Relaxed structures from a DFT study of CHNH2 adsorbed on Si-terminated ZrSi2(021) (axes c < a < b)

They can include metastable forms and reference structures, such as a clean host or a free molecule. Learned potentials proposed many of the starting structures, and made any amorphous part.

A slab (CH3NSi36Zr18), relaxed in rev-vdW-DF2 with the first 30 atoms held:
59
Lattice="9.9472 0 0 -3.7619 9.2084 0 0 0 25" pbc="T T F"
Si 2.498 0.55 6
Si 4.559 3.619 6
Si 6.621 6.689 6
Si 7.399 1.712 6.352
Si -0.487 4.781 6.352
Si 1.575 7.851 6.352
Zr 9.669 0.187 7.045
Zr 1.783 3.256 7.045
Zr 3.845 6.326 7.045
Zr 4.782 1.242 7.301
Zr 6.844 4.311 7.301
Zr -1.041 7.381 7.301
Si -0.833 2.787 7.994
Si 1.229 5.856 7.994
Si 3.291 8.926 7.994
Si 2.007 0.879 8.345
Si 4.068 3.949 8.345
Si 6.13 7.018 8.345
Si 5.917 2.707 9.291
Si -1.969 5.777 9.291
Si 0.093 8.846 9.291
Si 8.756 0.8 9.642
Si 0.871 3.869 9.642
Si 2.932 6.939 9.642
Zr 3.141 2.345 10.335
Zr 5.202 5.414 10.335
Zr -2.683 8.484 10.335
Zr 6.14 0.33 10.591
Zr 8.202 3.4 10.591
Zr 0.316 6.469 10.591
Si 0.504 1.876 11.274
Si 2.572 4.947 11.295
Si 4.637 8.035 11.28
Si 5.43 3.042 11.632
Si -0.42 9.177 11.647
Si -2.463 6.133 11.651
Si 7.236 1.831 12.59
Si -0.629 4.899 12.592
Si 1.411 7.94 12.607
Si 2.225 2.886 12.955
Si 4.327 6.035 13
Si -3.555 9.067 13.016
Zr 4.55 1.379 13.584
Zr 6.657 4.489 13.607
Zr -1.249 7.541 13.648
Zr -0.401 2.482 13.851
Zr 3.726 8.654 13.853
Zr 1.681 5.537 13.973
Si 4.031 3.955 14.376
Si 1.809 0.99 14.544
Si 5.929 7.131 14.55
Si 7.005 1.993 14.929
Si -0.878 5.03 14.926
Si 1.192 8.171 14.928
C 2.869 4.354 15.724
H 2.26 3.57 16.184
N 2.635 5.652 16.198
H 3.423 6.313 16.196
H 2.027 5.766 17.011

A slab (CH3NSi36Zr18), relaxed in rev-vdW-DF2 with the first 30 atoms held:
59
Lattice="9.9472 0 0 -3.7619 9.2084 0 0 0 25" pbc="T T F"
Si 2.498 0.55 6
Si 4.559 3.619 6
Si 6.621 6.689 6
Si 7.399 1.712 6.352
Si -0.487 4.781 6.352
Si 1.575 7.851 6.352
Zr 9.669 0.187 7.045
Zr 1.783 3.256 7.045
Zr 3.845 6.326 7.045
Zr 4.782 1.242 7.301
Zr 6.844 4.311 7.301
Zr -1.041 7.381 7.301
Si -0.833 2.787 7.994
Si 1.229 5.856 7.994
Si 3.291 8.926 7.994
Si 2.007 0.879 8.345
Si 4.068 3.949 8.345
Si 6.13 7.018 8.345
Si 5.917 2.707 9.291
Si -1.969 5.777 9.291
Si 0.093 8.846 9.291
Si 8.756 0.8 9.642
Si 0.871 3.869 9.642
Si 2.932 6.939 9.642
Zr 3.141 2.345 10.335
Zr 5.202 5.414 10.335
Zr -2.683 8.484 10.335
Zr 6.14 0.33 10.591
Zr 8.202 3.4 10.591
Zr 0.316 6.469 10.591
Si 0.511 1.882 11.281
Si 2.575 4.951 11.298
Si 4.636 8.021 11.289
Si 5.419 3.052 11.642
Si -2.468 6.106 11.646
Si -0.428 9.19 11.673
Si 7.238 1.793 12.596
Si -0.608 4.902 12.61
Si 1.393 7.97 12.609
Si 2.247 2.968 13.027
Si 4.342 5.993 12.96
Si -3.583 9.071 13.026
Zr 4.554 1.437 13.615
Zr 6.639 4.446 13.602
Zr -1.303 7.512 13.64
Zr -0.414 2.501 13.894
Zr 3.693 8.545 13.898
Zr 1.743 5.656 13.995
Si 1.788 1.034 14.543
Si 3.969 4.045 14.452
Si 5.962 7.102 14.499
Si 7 1.915 14.93
Si -0.863 5.05 14.938
Si 0.927 8.332 15.02
C 2.389 7.375 15.67
H 3.205 7.943 16.18
N 2.123 6.075 16.27
H 2.954 5.615 16.651
H 1.356 6.06 16.948

A slab (CH3NSi36Zr18), relaxed in rev-vdW-DF2 with the first 30 atoms held:
59
Lattice="9.9472 0 0 -3.7619 9.2084 0 0 0 25" pbc="T T F"
Si 2.498 0.55 6
Si 4.559 3.619 6
Si 6.621 6.689 6
Si 7.399 1.712 6.352
Si -0.487 4.781 6.352
Si 1.575 7.851 6.352
Zr 9.669 0.187 7.045
Zr 1.783 3.256 7.045
Zr 3.845 6.326 7.045
Zr 4.782 1.242 7.301
Zr 6.844 4.311 7.301
Zr -1.041 7.381 7.301
Si -0.833 2.787 7.994
Si 1.229 5.856 7.994
Si 3.291 8.926 7.994
Si 2.007 0.879 8.345
Si 4.068 3.949 8.345
Si 6.13 7.018 8.345
Si 5.917 2.707 9.291
Si -1.969 5.777 9.291
Si 0.093 8.846 9.291
Si 8.756 0.8 9.642
Si 0.871 3.869 9.642
Si 2.932 6.939 9.642
Zr 3.141 2.345 10.335
Zr 5.202 5.414 10.335
Zr -2.683 8.484 10.335
Zr 6.14 0.33 10.591
Zr 8.202 3.4 10.591
Zr 0.316 6.469 10.591
Si 0.51 1.882 11.288
Si 2.574 4.949 11.275
Si 4.635 8.022 11.294
Si -2.471 6.135 11.638
Si 5.409 3.038 11.667
Si -0.416 9.19 11.65
Si 7.248 1.804 12.622
Si -0.659 4.886 12.595
Si 1.418 7.97 12.604
Si 2.252 2.942 13.015
Si 4.295 6.011 12.997
Si -3.57 9.084 12.983
Zr 4.526 1.383 13.644
Zr 6.617 4.509 13.582
Zr -1.261 7.538 13.61
Zr -0.417 2.473 13.932
Zr 1.649 5.567 13.875
Zr 3.759 8.614 13.964
Si 6.011 7.082 14.421
Si 1.829 0.99 14.508
Si 3.852 4.088 14.541
Si -0.891 5.044 14.927
Si 1.191 8.111 14.944
Si 6.801 2.225 14.992
C 8.324 1.544 15.807
N 8.232 0.108 16.117
H 5.383 8.918 16.364
H 8.729 2.163 16.628
H 3.817 9.108 16.881

A slab (CH3NSi36Zr18), relaxed in rev-vdW-DF2 with the first 30 atoms held:
59
Lattice="9.9472 0 0 -3.7619 9.2084 0 0 0 25" pbc="T T F"
Si 2.498 0.55 6
Si 4.559 3.619 6
Si 6.621 6.689 6
Si 7.399 1.712 6.352
Si -0.487 4.781 6.352
Si 1.575 7.851 6.352
Zr 9.669 0.187 7.045
Zr 1.783 3.256 7.045
Zr 3.845 6.326 7.045
Zr 4.782 1.242 7.301
Zr 6.844 4.311 7.301
Zr -1.041 7.381 7.301
Si -0.833 2.787 7.994
Si 1.229 5.856 7.994
Si 3.291 8.926 7.994
Si 2.007 0.879 8.345
Si 4.068 3.949 8.345
Si 6.13 7.018 8.345
Si 5.917 2.707 9.291
Si -1.969 5.777 9.291
Si 0.093 8.846 9.291
Si 8.756 0.8 9.642
Si 0.871 3.869 9.642
Si 2.932 6.939 9.642
Zr 3.141 2.345 10.335
Zr 5.202 5.414 10.335
Zr -2.683 8.484 10.335
Zr 6.14 0.33 10.591
Zr 8.202 3.4 10.591
Zr 0.316 6.469 10.591
Si 0.532 1.878 11.317
Si 2.557 4.916 11.313
Si 4.604 8.014 11.295
Si 5.42 3.044 11.642
Si -2.447 6.095 11.631
Si 3.342 -0.001 11.688
Si 7.269 1.792 12.585
Si -0.632 4.863 12.595
Si 1.416 7.966 12.595
Si -3.665 9.059 12.827
Si 2.268 2.968 12.975
Si 4.268 5.981 13.014
Zr 4.622 1.44 13.621
Zr 6.642 4.428 13.591
Zr -1.263 7.494 13.617
Zr -0.372 2.431 13.896
Zr 1.66 5.58 13.889
Zr 3.699 8.643 13.948
Si 6.066 7.002 14.385
Si 3.872 4.059 14.559
Si 7.027 2.025 14.918
Si -0.858 5.009 14.925
Si 1.115 8.142 14.93
Si 0.789 0.129 15.155
C 5.797 7.982 15.989
N 4.377 8.321 16.211
H 3.866 7.543 16.644
H 4.258 9.15 16.806
H 6.306 7.561 16.874
